Relaxed structures from a DFT study of C on Al's site at the prismatic stacking fault on (11-20) in AlN (P63mc)

They can include metastable forms and reference structures, such as a clean host or a free molecule. Learned potentials proposed many of the starting structures, and made any amorphous part.

A guest at one site (Al119CN120, charge +1), relaxed in r2SCAN:
240
Lattice="9.9579 0 0 0 10.7633 0 -2.4895 0 23.4933" pbc="T T T"
Al 0.013 0.892 0.73
N 3.089 0.894 0.726
Al 4.991 0.892 0.721
N 8.07 0.893 0.726
N 0.6 4.475 0.734
Al 2.501 4.478 0.723
N 5.579 4.477 0.726
Al 7.481 4.478 0.724
Al 0.012 6.272 0.724
N 3.09 6.274 0.723
Al 4.991 6.273 0.72
N 8.069 6.273 0.723
N 0.601 9.86 0.725
Al 2.501 9.862 0.718
N 5.579 9.861 0.722
Al 7.48 9.861 0.719
N 0.599 1.782 2.303
Al 2.501 1.787 2.283
N 5.578 1.784 2.286
Al 7.481 1.785 2.28
Al 0.011 3.578 2.288
N 3.089 3.581 2.285
Al 4.99 3.579 2.277
N 8.069 3.58 2.285
N 0.599 7.164 2.289
Al 2.5 7.167 2.276
N 5.579 7.167 2.281
Al 7.48 7.166 2.276
Al 0.011 8.96 2.273
N 3.089 8.964 2.278
Al 4.99 8.962 2.271
N 8.068 8.962 2.278
Al 4.987 0.887 3.836
N 8.07 0.889 3.845
Al 2.499 4.475 3.837
N 5.578 4.472 3.841
Al 7.479 4.473 3.836
Al 0.009 6.26 3.838
N 3.087 6.27 3.837
Al 4.989 6.266 3.829
N 8.068 6.266 3.836
N 0.599 9.853 3.837
Al 2.499 9.857 3.828
N 5.577 9.856 3.834
Al 7.478 9.856 3.826
Al 0.013 0.885 3.858
N 3.083 0.892 3.851
N 0.597 4.463 3.86
Al 2.502 1.791 5.404
N 5.575 1.78 5.404
Al 7.477 1.785 5.39
Al 0.006 3.57 5.418
N 3.087 3.583 5.403
Al 4.988 3.577 5.39
N 8.066 3.576 5.404
N 0.596 7.145 5.41
Al 2.497 7.162 5.387
N 5.576 7.158 5.395
Al 7.478 7.157 5.385
Al 0.006 8.943 5.372
N 3.088 8.959 5.391
Al 4.987 8.953 5.377
N 8.064 8.955 5.387
N 0.599 1.775 5.462
N 8.077 0.882 6.947
Al 4.978 6.254 6.937
N 8.071 6.264 6.949
N 0.607 9.844 6.918
Al 2.503 9.87 6.924
N 5.564 9.853 6.938
Al 7.459 9.861 6.918
Al -0.003 0.838 6.988
N 3.073 0.91 6.981
Al 4.995 0.886 6.954
N 0.592 4.419 7.013
Al 2.495 4.473 6.954
N 5.575 4.461 6.956
Al 7.477 4.473 6.95
Al 0.011 6.247 6.966
N 3.074 6.273 6.954
Al -0.018 8.984 8.446
Al 2.476 1.791 8.549
N 5.667 1.768 8.514
Al 7.567 1.786 8.509
Al 4.999 3.543 8.507
N 3.084 3.562 8.508
N 8.08 3.576 8.522
N 0.604 7.217 8.521
Al 2.499 7.202 8.5
N 5.576 7.168 8.485
Al 7.467 7.18 8.483
Al 4.989 8.947 8.492
N 3.081 8.99 8.502
N 8.068 8.961 8.467
Al -0.006 3.516 8.599
N 0.523 1.61 8.787
N 0.509 10.08 9.911
C -0.017 0.785 9.992
Al 5.029 0.895 10.005
N 8.401 0.903 9.995
N 3.161 0.969 10.009
N 0.619 4.445 10.034
N 5.58 4.423 10.017
Al 2.511 4.497 10.02
Al 7.472 4.496 10.023
Al 0.006 6.285 10.015
N 3.099 6.346 10.011
Al 4.991 6.277 10.011
N 8.069 6.348 10.012
N 5.631 9.814 10
Al 7.524 9.816 10.006
Al 2.504 9.941 9.975
N 0.534 1.039 11.532
Al 2.492 0.937 11.747
Al 7.55 0.889 11.801
N 5.652 0.975 11.778
N 3.1 4.439 11.815
N 8.076 4.435 11.815
Al 0.012 4.518 11.818
Al 4.991 4.503 11.82
Al 2.503 6.291 11.813
Al 7.477 6.286 11.819
N 0.605 6.375 11.806
N 5.584 6.353 11.81
N 3.069 9.827 11.777
N 8.078 9.798 11.803
Al -0.011 9.925 11.774
Al 4.997 9.879 11.798
Al -0.008 1.858 13.237
N 3.079 1.787 13.283
Al 4.997 1.822 13.302
N 8.082 1.796 13.314
N 0.61 3.611 13.318
Al 2.501 3.583 13.328
N 5.58 3.601 13.334
Al 7.47 3.579 13.332
Al 0.004 7.228 13.323
N 3.089 7.189 13.329
Al 4.981 7.207 13.331
N 8.071 7.182 13.335
N 0.6 9.026 13.281
Al 2.495 8.967 13.314
N 5.575 8.994 13.32
Al 7.466 8.952 13.336
N 0.595 0.927 14.79
Al 2.496 0.897 14.859
N 5.572 0.917 14.861
Al 7.473 0.897 14.879
Al 0.006 4.509 14.883
N 3.086 4.487 14.878
Al 4.985 4.503 14.892
N 8.066 4.485 14.879
N 0.596 6.307 14.869
Al 2.495 6.283 14.887
N 5.575 6.296 14.88
Al 7.474 6.278 14.892
Al 0.002 9.896 14.864
N 3.083 9.871 14.866
Al 4.981 9.887 14.885
N 8.063 9.87 14.872
Al 0.012 1.807 16.4
N 3.082 1.796 16.411
Al 4.986 1.804 16.43
N 8.069 1.796 16.419
N 0.598 3.6 16.422
Al 2.498 3.594 16.437
N 5.577 3.597 16.433
Al 7.478 3.592 16.44
Al 0.009 7.19 16.435
N 3.086 7.183 16.432
Al 4.987 7.186 16.441
N 8.066 7.182 16.435
N 0.596 8.991 16.41
Al 2.498 8.978 16.431
N 5.576 8.982 16.427
Al 7.477 8.976 16.438
N 0.598 0.908 17.96
Al 2.499 0.902 17.981
N 5.578 0.906 17.98
Al 7.48 0.902 17.987
N -1.89 4.487 17.99
Al 0.01 4.491 17.99
N 3.088 4.488 17.988
Al 4.989 4.49 17.996
N 0.599 6.288 17.984
Al 2.5 6.284 17.993
N 5.578 6.286 17.989
Al 7.479 6.283 17.995
N -1.89 9.871 17.987
Al 0.01 9.875 17.982
N 3.088 9.871 17.983
Al 4.989 9.873 17.991
N -1.889 1.794 19.542
Al 0.012 1.797 19.535
N 3.088 1.794 19.538
Al 4.99 1.796 19.545
N 0.6 3.592 19.541
Al 2.501 3.59 19.547
N 5.579 3.591 19.546
Al 7.48 3.59 19.55
N -1.889 7.177 19.548
Al 0.011 7.18 19.547
N 3.089 7.178 19.545
Al 4.99 7.179 19.55
N 0.6 8.976 19.535
Al 2.501 8.973 19.544
N 5.579 8.974 19.542
Al 7.48 8.973 19.547
N 0.6 0.9 21.094
Al 2.501 0.897 21.099
N 5.58 0.899 21.1
Al 7.481 0.898 21.103
N -1.889 4.482 21.106
Al 0.012 4.484 21.103
N 3.09 4.483 21.103
Al 4.991 4.484 21.105
N 0.6 6.28 21.1
Al 2.501 6.279 21.102
N 5.58 6.279 21.102
Al 7.481 6.278 21.105
N -1.889 9.866 21.102
Al 0.012 9.867 21.099
N 3.09 9.866 21.1
Al 4.991 9.867 21.102
N -1.889 1.789 22.666
Al 0.012 1.791 22.657
N 3.09 1.789 22.659
Al 4.992 1.791 22.659
N 0.601 3.586 22.659
Al 2.502 3.585 22.659
N 5.58 3.586 22.661
Al 7.481 3.585 22.663
N -1.889 7.171 22.664
Al 0.012 7.173 22.658
N 3.09 7.172 22.66
Al 4.991 7.173 22.659
N 0.601 8.969 22.655
Al 2.502 8.967 22.655
N 5.58 8.968 22.657
Al 7.481 8.967 22.658

A guest at one site (Al119CN120, charge +1), relaxed in r2SCAN:
240
Lattice="9.9579 0 0 0 10.7633 0 -2.4895 0 23.4933" pbc="T T T"
Al 0.011 0.896 0.725
N 3.089 0.898 0.73
Al 4.99 0.896 0.72
N 8.069 0.897 0.728
N 0.599 4.481 0.747
Al 2.5 4.484 0.728
N 5.578 4.482 0.729
Al 7.48 4.484 0.725
Al 0.011 6.277 0.73
N 3.088 6.279 0.728
Al 4.99 6.277 0.721
N 8.068 6.278 0.729
N 0.599 9.863 0.73
Al 2.5 9.865 0.721
N 5.579 9.865 0.724
Al 7.479 9.865 0.72
N 0.598 1.794 2.291
Al 2.498 1.795 2.279
N 5.577 1.795 2.282
Al 7.478 1.796 2.275
Al 0.012 3.589 2.304
N 3.083 3.592 2.297
Al 4.986 3.589 2.28
N 8.07 3.592 2.291
N 0.597 7.169 2.298
Al 2.499 7.176 2.278
N 5.578 7.175 2.282
Al 7.478 7.177 2.276
Al 0.009 8.966 2.281
N 3.087 8.971 2.284
Al 4.988 8.97 2.274
N 8.067 8.97 2.283
Al 0.007 0.891 3.832
N 3.086 0.901 3.843
Al 4.986 0.897 3.827
N 8.065 0.9 3.839
Al 2.5 4.493 3.848
N 5.574 4.487 3.844
Al 7.475 4.491 3.832
N 3.086 6.286 3.842
Al 4.986 6.283 3.831
N 8.064 6.284 3.844
N 0.596 9.859 3.847
Al 2.497 9.867 3.832
N 5.575 9.866 3.836
Al 7.476 9.867 3.829
N 0.597 4.485 3.903
Al 0.005 6.281 3.853
N 0.605 1.799 5.389
Al 2.503 1.805 5.385
N 5.566 1.799 5.39
Al 7.464 1.8 5.376
Al -0.006 3.559 5.436
N 3.075 3.608 5.422
Al 4.995 3.596 5.397
N 8.071 3.589 5.393
N 0.594 7.15 5.438
Al 2.498 7.177 5.393
N 5.572 7.176 5.396
Al 7.474 7.187 5.387
Al 0.009 8.978 5.406
N 3.077 8.978 5.401
Al 4.981 8.974 5.385
N 8.068 8.978 5.397
Al 4.987 0.906 6.943
N 8.071 0.922 6.937
Al -0.008 0.961 6.933
Al 7.546 4.506 6.932
N 3.071 6.267 6.947
Al 4.99 6.263 6.937
Al 2.493 9.899 6.94
N 5.57 9.877 6.937
Al 7.469 9.89 6.932
N 3.067 0.936 6.967
Al 2.483 4.478 6.982
N 5.64 4.476 6.956
Al -0.007 6.268 6.998
N 8.072 6.299 6.951
N 0.593 9.927 6.956
N 0.51 4.349 7.192
N 5.641 1.814 8.481
Al 7.541 1.833 8.488
Al 2.482 1.888 8.494
N 0.514 2.117 8.5
C -0.004 3.598 8.502
N 3.146 3.61 8.485
Al 5.017 3.572 8.485
N 8.381 3.606 8.488
N 0.607 7.21 8.5
Al 2.501 7.212 8.493
N 5.575 7.179 8.483
Al 7.462 7.218 8.494
Al -0.001 8.997 8.492
N 3.091 8.99 8.486
Al 4.982 8.963 8.489
N 8.068 8.996 8.488
N 0.504 4.333 9.743
Al 5.001 0.923 10.004
Al 0 1.021 10.036
N 3.084 1.005 9.995
N 8.078 1 10.025
N 5.666 4.407 9.981
Al 2.481 4.478 9.957
Al 7.562 4.48 9.997
Al -0.018 6.256 9.952
N 3.098 6.31 9.984
Al 5.006 6.257 9.993
N 8.068 6.341 10
N 5.585 9.832 9.997
N 0.604 9.925 9.96
Al 2.501 9.916 9.989
Al 7.48 9.899 10.005
N 0.621 6.222 11.724
Al 2.509 0.911 11.815
Al 7.472 0.902 11.826
N 0.611 0.999 11.816
N 5.579 0.97 11.808
Al -0.01 4.408 11.768
N 3.081 4.37 11.756
N 8.08 4.396 11.797
Al 5.003 4.45 11.783
Al 2.524 6.234 11.787
N 5.571 6.312 11.796
Al 7.465 6.255 11.803
N 3.09 9.819 11.787
N 8.077 9.817 11.797
Al 0.013 9.91 11.784
Al 4.989 9.878 11.802
N 3.098 1.779 13.342
Al 4.986 1.809 13.342
N 8.072 1.78 13.345
N 0.604 3.585 13.314
Al 2.497 3.552 13.321
N 5.581 3.591 13.324
Al 7.472 3.555 13.336
N 3.084 7.149 13.302
N 8.082 7.149 13.303
Al 0.019 7.152 13.27
Al 4.982 7.185 13.318
Al 2.496 8.94 13.304
Al 7.482 8.937 13.313
N 0.601 8.951 13.277
N 5.584 8.967 13.313
Al 0.004 1.809 13.354
N 0.597 6.279 14.85
N 0.599 0.882 14.882
Al 2.499 0.872 14.892
N 5.578 0.891 14.884
Al 7.476 0.871 14.897
Al 0.007 4.487 14.878
N 3.087 4.469 14.867
Al 4.987 4.49 14.885
N 8.066 4.469 14.877
Al 2.496 6.261 14.877
N 5.578 6.283 14.87
Al 7.479 6.263 14.879
Al 0.01 9.848 14.867
N 3.085 9.84 14.865
N 8.069 9.841 14.87
Al 4.987 9.861 14.881
Al 0.011 1.782 16.441
N 3.089 1.78 16.434
Al 4.99 1.787 16.443
N 8.069 1.78 16.437
N 0.599 3.581 16.424
Al 2.501 3.576 16.434
N 5.578 3.584 16.43
Al 7.48 3.577 16.44
Al 0.012 7.166 16.423
N 3.089 7.16 16.424
Al 4.991 7.169 16.436
N 8.069 7.161 16.426
N 0.6 8.959 16.421
Al 2.501 8.955 16.432
N 5.579 8.964 16.43
Al 7.48 8.956 16.436
N 0.601 0.889 17.993
Al 2.502 0.887 17.996
N 5.58 0.891 17.994
Al 7.481 0.887 17.998
N -1.888 4.474 17.992
Al 0.012 4.476 17.99
N 3.09 4.474 17.987
Al 4.991 4.478 17.994
N 0.6 6.272 17.981
Al 2.501 6.269 17.989
N 5.58 6.273 17.988
Al 7.481 6.27 17.992
N -1.888 9.855 17.988
Al 0.013 9.856 17.987
N 3.09 9.855 17.985
Al 4.991 9.859 17.992
N 3.091 1.786 19.548
N 0.601 3.583 19.547
Al 2.502 3.581 19.548
N 5.58 3.583 19.549
N -1.888 7.166 19.547
Al 0.013 7.168 19.543
N 3.09 7.167 19.543
Al 4.992 7.169 19.547
N 0.601 8.963 19.544
Al 2.502 8.962 19.546
N 5.58 8.964 19.547
Al 7.481 8.962 19.549
N -1.888 1.786 19.551
Al 0.013 1.787 19.55
Al 4.992 1.788 19.551
Al 7.482 3.582 19.553
N 0.601 0.893 21.107
Al 2.502 0.892 21.105
N 5.58 0.893 21.108
Al 7.481 0.892 21.108
N -1.888 4.478 21.112
Al 0.013 4.48 21.105
N 3.091 4.479 21.105
Al 4.992 4.48 21.106
N 0.601 6.275 21.103
Al 2.502 6.274 21.102
N 5.58 6.275 21.106
Al 7.481 6.274 21.106
N -1.888 9.86 21.105
Al 0.013 9.861 21.102
N 3.09 9.86 21.102
Al 4.992 9.861 21.103
N -1.889 1.79 22.666
Al 0.012 1.791 22.661
N 3.09 1.791 22.662
Al 4.991 1.791 22.66
N 0.599 3.587 22.668
Al 2.501 3.585 22.661
N 5.58 3.587 22.667
Al 7.481 3.586 22.67
N -1.889 7.17 22.667
Al 0.012 7.172 22.659
N 3.09 7.171 22.661
Al 4.991 7.172 22.659
N 0.6 8.967 22.662
Al 2.501 8.966 22.658
N 5.58 8.967 22.663
Al 7.481 8.966 22.661

A guest at one site (Al119CN120, charge +1), relaxed in r2SCAN:
240
Lattice="9.9579 0 0 0 10.7633 0 -2.4895 0 23.4933" pbc="T T T"
Al 0.007 0.891 0.712
N 3.085 0.892 0.724
Al 4.985 0.892 0.713
N 8.065 0.891 0.715
N 0.596 4.479 0.726
Al 2.496 4.481 0.718
N 5.575 4.48 0.724
Al 7.474 4.48 0.714
Al 0.006 6.273 0.714
N 3.085 6.274 0.721
Al 4.985 6.274 0.713
N 8.065 6.273 0.717
N 0.596 9.861 0.717
Al 2.496 9.862 0.712
N 5.575 9.862 0.718
Al 7.474 9.861 0.708
N 0.593 1.785 2.277
Al 2.492 1.787 2.269
N 5.569 1.785 2.277
Al 7.469 1.786 2.257
Al 0.001 3.578 2.27
N 3.08 3.58 2.279
Al 4.98 3.58 2.267
N 8.06 3.579 2.274
N 0.591 7.164 2.28
Al 2.492 7.167 2.268
N 5.57 7.166 2.277
Al 7.47 7.165 2.264
Al 0.001 8.957 2.255
N 3.081 8.961 2.272
Al 4.981 8.96 2.262
N 8.06 8.959 2.266
Al -0.002 0.881 3.809
N 3.072 0.887 3.836
Al 4.971 0.883 3.817
N 8.057 0.884 3.815
N 0.585 4.465 3.842
Al 2.486 4.475 3.825
N 5.565 4.472 3.832
Al 7.464 4.474 3.818
Al -0.004 6.257 3.821
N 3.075 6.268 3.831
Al 4.976 6.265 3.82
N 8.055 6.264 3.825
N 0.586 9.85 3.819
Al 2.487 9.854 3.816
N 5.564 9.854 3.826
Al 7.463 9.852 3.807
Al 7.447 1.786 5.341
Al -0.011 8.926 5.34
N 0.59 1.781 5.395
Al 2.493 1.791 5.38
N 5.55 1.779 5.385
Al -0.012 3.573 5.387
N 3.069 3.584 5.392
Al 4.968 3.579 5.377
N 8.047 3.573 5.386
N 0.582 7.136 5.397
Al 2.483 7.158 5.379
N 5.56 7.154 5.388
Al 7.461 7.152 5.371
Al 4.97 8.947 5.365
N 8.048 8.947 5.368
N 3.072 8.955 5.38
Al -0.038 0.815 6.845
Al 4.97 0.876 6.931
N 8.048 0.872 6.879
Al 2.476 4.474 6.943
N 5.553 4.461 6.945
Al 7.453 4.477 6.928
Al 4.959 6.257 6.933
N 8.056 6.26 6.936
N 0.586 9.829 6.883
N 5.544 9.846 6.929
Al 7.435 9.845 6.899
Al 2.485 9.86 6.912
N 3.054 0.9 6.961
N 0.572 4.416 6.986
Al -0.004 6.242 6.953
N 3.056 6.275 6.951
Al 7.507 1.801 8.41
Al -0.032 8.953 8.408
Al 2.477 1.776 8.531
N 5.631 1.765 8.489
Al 4.973 3.546 8.496
N 3.056 3.552 8.491
N 8.053 3.571 8.497
N 0.592 7.2 8.522
Al 2.489 7.199 8.509
N 5.558 7.166 8.485
Al 7.451 7.165 8.478
Al 4.969 8.949 8.493
N 8.056 8.944 8.451
N 3.055 9.002 8.508
N 0.472 1.572 8.63
Al -0.039 3.521 8.554
C -0.171 0.662 9.505
N 8.434 0.829 9.776
N 0.475 10.187 9.821
Al 5.016 0.916 10.015
N 3.14 1.012 10.038
N 0.605 4.395 10.019
N 5.568 4.408 10.01
Al 2.5 4.471 10.026
Al 7.459 4.482 10.021
Al 0 6.251 10.022
N 3.087 6.324 10.007
Al 4.978 6.265 10.012
N 8.062 6.33 10.002
N 5.625 9.829 9.988
Al 7.51 9.797 9.999
Al 2.506 9.998 9.976
Al 2.481 0.942 11.849
N 5.689 0.993 11.775
N 3.1 4.423 11.819
N 8.081 4.411 11.807
Al 0.024 4.462 11.833
Al 4.992 4.492 11.827
N 0.605 6.333 11.803
Al 2.502 6.274 11.819
N 5.587 6.345 11.803
Al 7.481 6.268 11.818
N 3.087 9.814 11.762
N 8.097 9.838 11.78
Al 5.003 9.879 11.794
Al 0.021 10.059 11.823
Al 7.575 0.887 11.867
N 0.671 0.974 11.961
Al 5.038 1.833 13.331
N 5.607 3.615 13.342
Al 0.014 7.218 13.316
N 3.097 7.187 13.325
Al 4.99 7.212 13.327
N 8.077 7.182 13.32
N 0.595 9.004 13.283
Al 2.488 8.968 13.307
N 5.598 8.999 13.311
Al 7.494 8.962 13.327
Al 0.053 1.836 13.403
N 3.159 1.803 13.35
N 8.106 1.805 13.362
N 0.628 3.621 13.37
Al 2.52 3.574 13.354
Al 7.494 3.583 13.35
N 0.622 0.919 14.948
Al 2.519 0.902 14.899
N 5.603 0.913 14.882
Al 7.497 0.897 14.915
Al 0.023 4.522 14.911
N 3.103 4.498 14.895
Al 5 4.512 14.9
N 8.081 4.498 14.893
N 0.606 6.315 14.878
Al 2.505 6.288 14.891
N 5.587 6.307 14.878
Al 7.486 6.287 14.892
Al 0.031 9.894 14.883
N 3.097 9.867 14.865
Al 4.997 9.889 14.884
N 8.084 9.87 14.873
N 3.108 1.804 16.446
Al 5.005 1.809 16.444
N 5.593 3.604 16.441
Al 0.02 7.195 16.442
N 3.099 7.187 16.437
Al 4.998 7.191 16.441
N 8.077 7.187 16.437
N 0.611 8.985 16.43
Al 2.51 8.98 16.434
N 5.589 8.986 16.428
Al 7.491 8.98 16.439
Al 0.025 1.814 16.476
N 8.081 1.807 16.452
N 0.612 3.61 16.453
Al 2.513 3.599 16.451
Al 7.491 3.601 16.451
N 0.612 0.908 18.016
Al 2.511 0.906 18
N 5.589 0.907 17.994
Al 7.488 0.906 18.004
N -1.88 4.496 18.002
Al 0.02 4.5 18.007
N 3.1 4.495 18.001
Al 4.999 4.496 17.999
N 0.608 6.293 17.994
Al 2.509 6.289 17.995
N 5.588 6.291 17.991
Al 7.487 6.289 17.996
N -1.879 9.875 17.991
Al 0.022 9.879 17.994
N 3.098 9.874 17.989
Al 4.999 9.877 17.991
Al 4.997 1.801 19.55
N 5.586 3.595 19.55
N 3.096 7.182 19.55
Al 4.996 7.183 19.548
N 0.607 8.977 19.546
Al 2.507 8.976 19.545
N 5.586 8.976 19.543
Al 7.486 8.976 19.546
N -1.882 1.801 19.556
Al 0.018 1.802 19.562
N 3.098 1.801 19.554
N 0.607 3.596 19.556
Al 2.507 3.594 19.553
Al 7.486 3.595 19.553
N -1.883 7.183 19.55
Al 0.017 7.184 19.55
N 0.605 0.9 21.112
Al 2.504 0.899 21.103
N 5.583 0.899 21.102
Al 7.482 0.899 21.104
N -1.886 4.488 21.11
Al 0.014 4.489 21.107
N 3.094 4.488 21.108
Al 4.993 4.488 21.103
N 0.604 6.283 21.104
Al 2.504 6.282 21.101
N 5.583 6.282 21.101
Al 7.483 6.282 21.101
N -1.885 9.869 21.103
Al 0.015 9.87 21.101
N 3.093 9.869 21.102
Al 4.993 9.869 21.098
Al 7.479 8.968 22.65
N -1.889 1.794 22.662
Al 0.011 1.794 22.66
N 3.09 1.793 22.661
Al 4.989 1.793 22.652
N 0.6 3.587 22.663
Al 2.5 3.587 22.656
N 5.579 3.587 22.658
Al 7.479 3.587 22.657
N -1.889 7.174 22.661
Al 0.011 7.175 22.655
N 3.089 7.174 22.66
Al 4.989 7.174 22.653
N 0.6 8.968 22.657
Al 2.5 8.968 22.651
N 5.579 8.968 22.653

A guest at one site (Al119CN120, charge +1), relaxed in r2SCAN:
240
Lattice="9.9579 0 0 0 10.7633 0 -2.4895 0 23.4933" pbc="T T T"
Al 0.019 0.906 0.72
N 3.097 0.906 0.725
Al 4.997 0.904 0.72
N 8.076 0.905 0.724
N 0.609 4.494 0.716
Al 2.51 4.494 0.718
N 5.588 4.491 0.721
Al 7.488 4.493 0.718
Al 0.02 6.288 0.719
N 3.098 6.289 0.721
Al 4.999 6.286 0.718
N 8.078 6.287 0.723
N 0.607 9.875 0.721
Al 2.507 9.875 0.718
N 5.586 9.873 0.72
Al 7.487 9.873 0.719
N 0.61 1.809 2.277
Al 2.51 1.81 2.273
N 5.588 1.803 2.279
Al 7.488 1.806 2.271
Al 0.023 3.605 2.27
N 3.103 3.603 2.278
Al 5.002 3.6 2.275
N 8.079 3.599 2.279
N 0.61 7.192 2.275
Al 2.51 7.19 2.27
N 5.591 7.185 2.276
Al 7.492 7.186 2.274
Al 0.02 8.985 2.275
N 3.097 8.985 2.28
Al 4.998 8.979 2.272
N 8.077 8.982 2.281
Al 0.019 0.922 3.827
N 3.096 0.918 3.84
Al 4.994 0.908 3.826
N 8.076 0.913 3.836
N 0.617 4.506 3.818
Al 2.517 4.506 3.826
N 5.6 4.498 3.836
Al 7.499 4.502 3.826
Al 0.031 6.303 3.832
N 3.103 6.302 3.832
Al 5.003 6.293 3.827
N 8.086 6.295 3.838
N 0.605 9.894 3.834
Al 2.505 9.888 3.827
N 5.585 9.878 3.833
Al 7.485 9.881 3.826
N 0.613 1.826 5.393
Al 2.513 1.832 5.379
N 5.58 1.8 5.394
Al 7.476 1.812 5.372
Al 0.043 3.628 5.39
N 3.126 3.615 5.388
Al 5.024 3.604 5.388
N 8.094 3.591 5.388
N 0.611 7.228 5.391
Al 2.513 7.202 5.38
N 5.594 7.188 5.391
Al 7.494 7.194 5.381
Al 0.016 9.015 5.388
N 3.089 9.005 5.398
Al 4.991 8.982 5.381
N 8.073 8.995 5.396
Al 4.977 0.91 6.939
N 8.062 0.928 6.945
Al -0.024 0.979 6.919
N 0.613 4.533 6.89
Al 2.461 4.524 6.908
Al 7.603 4.509 6.924
Al 0.035 6.278 6.92
N 3.118 6.301 6.931
Al 5.016 6.269 6.929
Al 2.489 9.909 6.938
N 5.567 9.882 6.944
Al 7.467 9.888 6.932
N 3.052 0.952 6.976
N 5.684 4.473 6.966
N 8.088 6.305 6.952
N 0.587 9.948 6.968
N 5.616 1.81 8.493
Al 7.499 1.783 8.504
Al 2.48 1.903 8.504
N 3.119 3.628 8.454
Al 4.998 3.577 8.469
N 0.603 7.187 8.494
Al 2.5 7.202 8.474
N 5.577 7.177 8.492
Al 7.463 7.209 8.486
Al -0.004 8.977 8.486
N 3.081 8.99 8.487
Al 4.973 8.958 8.486
N 8.063 8.988 8.491
N 0.468 2.107 8.593
N 8.399 3.535 8.61
C -0.139 3.392 8.857
N 0.457 4.238 9.82
Al -0.046 6.245 9.943
Al 4.979 0.912 10.012
N 3.061 1.002 10.004
N 8.059 0.961 10.035
N 5.629 4.397 9.988
Al 2.484 4.454 9.956
Al 7.506 4.483 10.036
N 3.071 6.294 9.98
Al 4.985 6.254 9.99
N 8.048 6.325 10.004
N 5.566 9.821 10.004
N 0.592 9.878 9.981
Al 2.491 9.9 9.993
Al 7.46 9.867 10.015
Al -0.026 0.934 10.073
N 0.599 6.218 11.722
Al 2.49 0.894 11.825
Al 7.452 0.877 11.836
N 0.592 0.962 11.836
N 5.562 0.957 11.815
Al -0.041 4.426 11.823
N 3.06 4.362 11.76
Al 4.978 4.448 11.792
N 8.054 4.4 11.82
Al 2.504 6.226 11.785
N 5.552 6.309 11.797
Al 7.445 6.263 11.815
N 3.076 9.808 11.793
N 8.062 9.791 11.808
Al -0.001 9.868 11.809
Al 4.973 9.866 11.808
N 3.081 1.77 13.346
Al 4.969 1.8 13.347
N 8.055 1.77 13.347
Al 2.483 3.543 13.328
Al 7.449 3.545 13.35
N 0.588 3.571 13.331
N 5.561 3.583 13.329
Al 0.005 7.143 13.282
N 3.067 7.137 13.302
N 8.069 7.142 13.314
Al 4.964 7.177 13.323
N 0.593 8.932 13.298
Al 2.487 8.929 13.313
Al 7.464 8.926 13.329
N 5.568 8.957 13.321
Al -0.014 1.794 13.364
N 0.586 0.873 14.89
Al 2.486 0.864 14.899
N 5.565 0.885 14.888
Al 7.463 0.864 14.904
Al -0.007 4.476 14.894
N 3.074 4.462 14.87
Al 4.972 4.483 14.891
N 8.053 4.461 14.883
N 0.585 6.266 14.855
Al 2.484 6.252 14.881
N 5.565 6.275 14.873
Al 7.466 6.254 14.888
Al -0.002 9.841 14.88
N 3.074 9.833 14.869
N 8.057 9.835 14.876
Al 4.974 9.856 14.888
Al 0.002 1.776 16.449
N 3.08 1.776 16.436
Al 4.98 1.782 16.447
N 8.06 1.776 16.439
N 0.591 3.573 16.432
Al 2.493 3.571 16.44
N 5.568 3.578 16.433
Al 7.469 3.571 16.448
Al 0.003 7.161 16.429
N 3.08 7.156 16.423
Al 4.982 7.165 16.439
N 8.061 7.157 16.428
N 0.592 8.953 16.428
Al 2.492 8.95 16.438
N 5.57 8.959 16.433
Al 7.471 8.951 16.443
N 0.596 0.885 17.996
Al 2.496 0.885 18
N 5.574 0.888 17.995
Al 7.475 0.884 18.002
N -1.894 4.473 17.99
Al 0.006 4.474 17.995
N 3.084 4.473 17.986
Al 4.985 4.476 17.996
N 0.595 6.269 17.982
Al 2.496 6.267 17.992
N 5.574 6.271 17.989
Al 7.475 6.267 17.995
N -1.893 9.853 17.988
Al 0.007 9.854 17.992
N 3.085 9.853 17.986
Al 4.985 9.857 17.996
N -1.89 1.787 19.547
N 3.089 1.787 19.546
N 0.6 3.582 19.546
N 5.578 3.583 19.547
N -1.89 7.168 19.542
Al 0.011 7.169 19.545
N 3.089 7.168 19.541
Al 4.989 7.17 19.548
N 0.6 8.963 19.545
Al 2.5 8.962 19.549
N 5.578 8.964 19.547
Al 0.01 1.787 19.553
Al 4.989 1.788 19.553
Al 2.5 3.581 19.55
Al 7.479 3.582 19.552
Al 7.479 8.963 19.551
N 0.603 0.896 21.106
Al 2.503 0.895 21.106
N 5.582 0.896 21.105
Al 7.482 0.895 21.107
N -1.886 4.483 21.1
Al 0.014 4.484 21.103
N 3.092 4.483 21.1
Al 4.993 4.484 21.104
N 0.603 6.278 21.1
Al 2.503 6.277 21.103
N 5.582 6.278 21.103
Al 7.483 6.278 21.104
N -1.887 9.864 21.101
Al 0.014 9.864 21.102
N 3.092 9.864 21.1
Al 4.993 9.865 21.104
N -1.884 1.797 22.658
Al 0.017 1.798 22.659
N 3.095 1.796 22.658
Al 4.996 1.797 22.659
N 0.606 3.592 22.659
Al 2.507 3.591 22.659
N 5.585 3.591 22.66
Al 7.485 3.592 22.657
N -1.884 7.179 22.656
Al 0.017 7.179 22.655
N 3.095 7.178 22.656
Al 4.996 7.178 22.657
N 0.605 8.974 22.66
Al 2.506 8.972 22.658
N 5.585 8.973 22.66
Al 7.485 8.973 22.659
